Relaxed structures from a DFT study of AlMe2Cl adsorbed on a free monolayer of MoS2, with one top S in 16 missing

They can include metastable forms and reference structures, such as a clean host or a free molecule. Learned potentials proposed many of the starting structures, and made any amorphous part.

A slab (AlC2ClH6Mo16S31), relaxed in r2SCAN+rVV10 with the first atom held:
57
Lattice="12.6927 0 0 -6.3464 10.9922 0 0 0 24" pbc="T T F"
S 1.587 0.916 5.052
S 4.771 6.422 5.048
S 3.168 9.199 5.048
S 6.333 9.173 4.997
S 4.751 0.934 5.097
S 7.919 0.938 5.104
S 11.076 0.916 5.074
S -0.014 3.675 5.08
S 3.17 3.676 5.087
S 6.335 3.678 5.102
S 9.495 3.672 5.099
S -1.604 6.427 5.079
S 1.573 6.429 5.073
S 7.897 6.421 5.054
S -3.195 9.198 5.051
S -0.014 9.187 5.089
Mo -0.004 1.821 6.619
Mo 3.156 1.839 6.64
Mo -1.605 4.593 6.637
Mo 1.578 4.595 6.631
Mo 4.753 4.607 6.643
Mo -0.013 7.349 6.632
Mo -3.215 7.361 6.609
Mo 3.187 7.358 6.602
Mo 6.331 7.399 6.567
Mo 4.796 10.048 6.569
Mo -4.822 10.063 6.567
Mo -1.613 10.093 6.643
Mo 1.585 10.093 6.643
Mo 6.331 1.849 6.658
Mo 9.502 1.842 6.659
Mo 7.912 4.607 6.65
S 1.542 0.857 8.16
S 4.734 0.926 8.207
S 7.917 0.924 8.209
S 11.139 0.853 8.165
S -0.008 3.667 8.175
S 3.156 3.683 8.196
S 6.329 3.693 8.21
S 9.508 3.689 8.209
S -1.619 6.442 8.175
S 1.594 6.44 8.171
S 4.784 6.505 8.162
S 7.876 6.509 8.164
S -3.275 9.174 8.163
S -0.014 9.172 8.197
S 3.243 9.163 8.158
Cl 6.15 9.592 10.487
Al 11.414 0.438 10.752
H 0.749 2.065 10.797
H 2.666 10.429 10.799
H 8.977 1.174 11.126
H -0.754 2.921 11.166
C 9.549 0.255 11.282
C -0.217 1.977 11.296
H 9.533 0.051 12.36
H -0.012 1.873 12.368

A slab (AlC2ClH6Mo16S31), relaxed in r2SCAN+rVV10 with the first atom held:
57
Lattice="12.6927 0 0 -6.3464 10.9922 0 0 0 24" pbc="T T F"
S 1.587 0.916 5.052
S 11.075 0.916 5.028
S -1.604 6.431 5.047
S 4.763 6.421 5.03
S 7.89 6.423 5.022
S -3.198 9.201 5.026
S 3.164 9.199 5.028
S 6.329 9.175 4.977
S 4.74 0.938 5.08
S 7.911 0.934 5.072
S -0.015 3.676 5.054
S 3.166 3.669 5.078
S 6.325 3.68 5.075
S 9.491 3.677 5.061
S 1.573 6.428 5.055
S -0.019 9.19 5.067
Mo 6.33 7.398 6.544
Mo -4.826 10.049 6.549
Mo 4.79 10.065 6.545
Mo -0.027 1.822 6.593
Mo 3.159 1.84 6.641
Mo 9.505 1.84 6.615
Mo 6.33 1.85 6.631
Mo -1.61 4.596 6.604
Mo 1.574 4.593 6.614
Mo 4.749 4.607 6.627
Mo 7.908 4.608 6.617
Mo -3.218 7.36 6.576
Mo -0.018 7.351 6.608
Mo 3.184 7.361 6.586
Mo -1.617 10.096 6.622
Mo 1.581 10.095 6.619
S 1.514 0.851 8.144
S 11.12 0.864 8.138
S -0.025 3.668 8.148
S -1.626 6.441 8.145
S 4.784 6.509 8.142
S 7.878 6.504 8.136
S -3.272 9.163 8.137
S 3.24 9.175 8.139
S 4.75 0.927 8.187
S 7.926 0.928 8.181
S 3.153 3.689 8.187
S 6.333 3.693 8.185
S 9.505 3.685 8.169
S 1.587 6.442 8.151
S -0.017 9.173 8.174
H 6.91 9.008 9.929
H 5.437 9.886 10.359
C 6.486 9.736 10.625
Al 1.159 0.405 10.724
H -0.567 2.324 10.896
H 1.079 2.961 11.027
Cl 3.241 0.131 11.149
C 0.432 2.12 11.287
H 6.505 9.267 11.616
H 0.352 2.111 12.381

A slab (AlC2ClH6Mo16S31), relaxed in r2SCAN+rVV10 with the first atom held:
57
Lattice="12.6927 0 0 -6.3464 10.9922 0 0 0 24" pbc="T T F"
S 1.587 0.916 5.052
S 4.77 6.424 5.041
S 3.164 9.199 5.04
S 6.336 9.177 4.993
S 4.753 0.936 5.1
S 7.923 0.94 5.107
S 11.072 0.92 5.054
S -0.021 3.678 5.079
S 3.167 3.671 5.083
S 6.338 3.676 5.101
S 9.497 3.673 5.121
S -1.604 6.423 5.076
S 1.573 6.427 5.065
S 7.897 6.419 5.053
S -3.194 9.198 5.051
S -0.014 9.191 5.083
Mo -0.014 1.816 6.61
Mo 3.155 1.838 6.642
Mo -1.596 4.598 6.65
Mo 1.577 4.593 6.626
Mo 4.749 4.607 6.634
Mo -3.214 7.36 6.606
Mo -0.011 7.352 6.622
Mo 3.185 7.359 6.595
Mo 6.331 7.402 6.562
Mo -4.822 10.064 6.567
Mo -1.611 10.094 6.642
Mo 1.586 10.091 6.639
Mo 4.793 10.061 6.557
Mo 6.334 1.849 6.662
Mo 9.514 1.827 6.666
Mo 7.903 4.613 6.657
S 11.15 0.836 8.157
S 1.529 0.86 8.163
S 4.735 0.926 8.209
S 7.926 0.912 8.214
S 0 3.658 8.178
S 3.155 3.685 8.191
S 6.315 3.696 8.204
S 9.505 3.689 8.218
S 1.594 6.441 8.164
S -1.609 6.455 8.167
S 4.78 6.505 8.153
S 7.872 6.518 8.164
S -3.27 9.174 8.161
S -0.012 9.17 8.191
S 3.245 9.166 8.153
H 7.382 2.215 10.778
H -3.309 6.374 10.792
Al 9.461 3.779 10.908
H 6.894 3.875 11.145
H -1.651 5.82 11.07
Cl 11.021 2.331 11.154
C 7.671 3.125 11.307
C -2.7 5.613 11.286
H 7.665 2.881 12.376
H -2.838 5.753 12.366
